Relaxed point defects in TiMo2AlC2 (P63/mmc)

Each is one defect in a periodic cell, named by the atoms that it adds and removes. Nearby atoms may have rearranged, and its site needn't be the most stable one. Unless it was free, the lattice is the bulk crystal's, which may come from another functional.

One C vacancy (Al18C35Mo36Ti18), relaxed in PBEsol:
107
Lattice="-8.9177 0 0 4.4588 -7.7229 0 0 0 18.6245" pbc="T T T"
C -2.972 -6.865 1.27
C 0 -6.865 1.271
C 2.972 -6.865 1.27
C -4.459 -4.29 1.27
C -1.487 -4.291 1.272
C 1.487 -4.291 1.272
C -5.945 -1.716 1.271
C -2.973 -1.716 1.271
C 0 -1.715 1.272
Mo -4.459 -6.007 2.478
Mo -1.488 -6.007 2.481
Mo 1.488 -6.007 2.481
Mo -5.944 -3.433 2.481
Mo -2.974 -3.433 2.481
Mo 0 -3.432 2.477
Mo -7.432 -0.856 2.481
Mo -4.459 -0.858 2.481
Mo -1.486 -0.856 2.481
Al -4.459 -7.716 4.664
Al -5.94 -5.152 4.664
Al -2.978 -5.152 4.664
Al 0 -5.141 4.662
Al -4.459 -2.574 4.659
Al -1.479 -2.578 4.662
Al 1.479 -2.578 4.662
Al -5.945 0 4.659
Al -2.973 0 4.659
Mo -1.489 -6.013 6.838
Mo 1.489 -6.013 6.838
Mo -5.939 -3.432 6.838
Mo -2.979 -3.432 6.838
Mo -7.427 -0.853 6.838
Mo -4.459 -0.858 6.834
Mo -1.49 -0.853 6.838
Mo -4.459 -6.007 6.87
Mo 0 -3.432 6.875
C 0 -6.865 8.043
C -5.945 -1.716 8.043
C -2.973 -1.716 8.043
C -2.971 -6.866 8.053
C 2.971 -6.866 8.053
C -4.459 -4.289 8.053
C -1.497 -4.297 8.052
C 1.497 -4.297 8.052
C 0 -1.704 8.052
Ti -1.493 -7.719 9.318
Ti 1.493 -7.719 9.318
Ti 0 -5.154 9.322
Ti -2.933 -5.126 9.283
Ti 2.933 -5.126 9.283
Ti -7.427 -2.572 9.322
Ti -4.459 -2.582 9.318
Ti -1.491 -2.572 9.322
Ti 0 -0.046 9.283
C -1.493 -6.012 10.588
C 1.493 -6.012 10.588
C -5.937 -3.435 10.588
C -2.981 -3.435 10.588
C 0 -3.432 10.597
C -4.459 -0.858 10.592
C -7.43 -0.85 10.588
C -1.488 -0.85 10.588
Mo -2.991 -6.854 11.779
Mo 0 -6.863 11.792
Mo 2.991 -6.854 11.779
Mo -4.459 -4.311 11.779
Mo -1.501 -4.299 11.787
Mo 1.501 -4.299 11.787
Mo -5.947 -1.717 11.792
Mo -2.971 -1.717 11.792
Mo 0 -1.699 11.787
Al -1.522 -7.702 13.942
Al 1.522 -7.702 13.942
Al -4.459 -2.615 13.942
Al -4.459 -7.712 13.976
Al -5.936 -5.154 13.976
Al -2.982 -5.154 13.976
Al 0 -5.145 13.961
Al -1.483 -2.576 13.961
Al 1.483 -2.576 13.961
Mo -2.972 -6.865 16.147
Mo 0 -6.864 16.13
Mo 2.972 -6.865 16.147
Mo -4.459 -4.29 16.147
Mo -1.484 -4.289 16.142
Mo 1.484 -4.289 16.142
Mo -5.946 -1.716 16.13
Mo -2.972 -1.716 16.13
Mo 0 -1.719 16.142
C -1.483 -6.006 17.348
C 1.483 -6.006 17.348
C -5.947 -3.43 17.348
C -2.971 -3.43 17.348
C -7.43 -0.861 17.348
C -4.459 -0.858 17.34
C -1.487 -0.861 17.348
C -4.459 -6.007 17.351
C 0 -3.432 17.351
Ti -2.972 -5.148 18.622
Ti 0 -5.15 18.622
Ti 2.972 -5.148 18.622
Ti -7.43 -2.574 18.622
Ti -4.459 -2.573 18.62
Ti -1.487 -2.574 18.622
Ti -5.944 0 18.62
Ti -2.973 0 18.62
Ti 0 -0.001 18.622
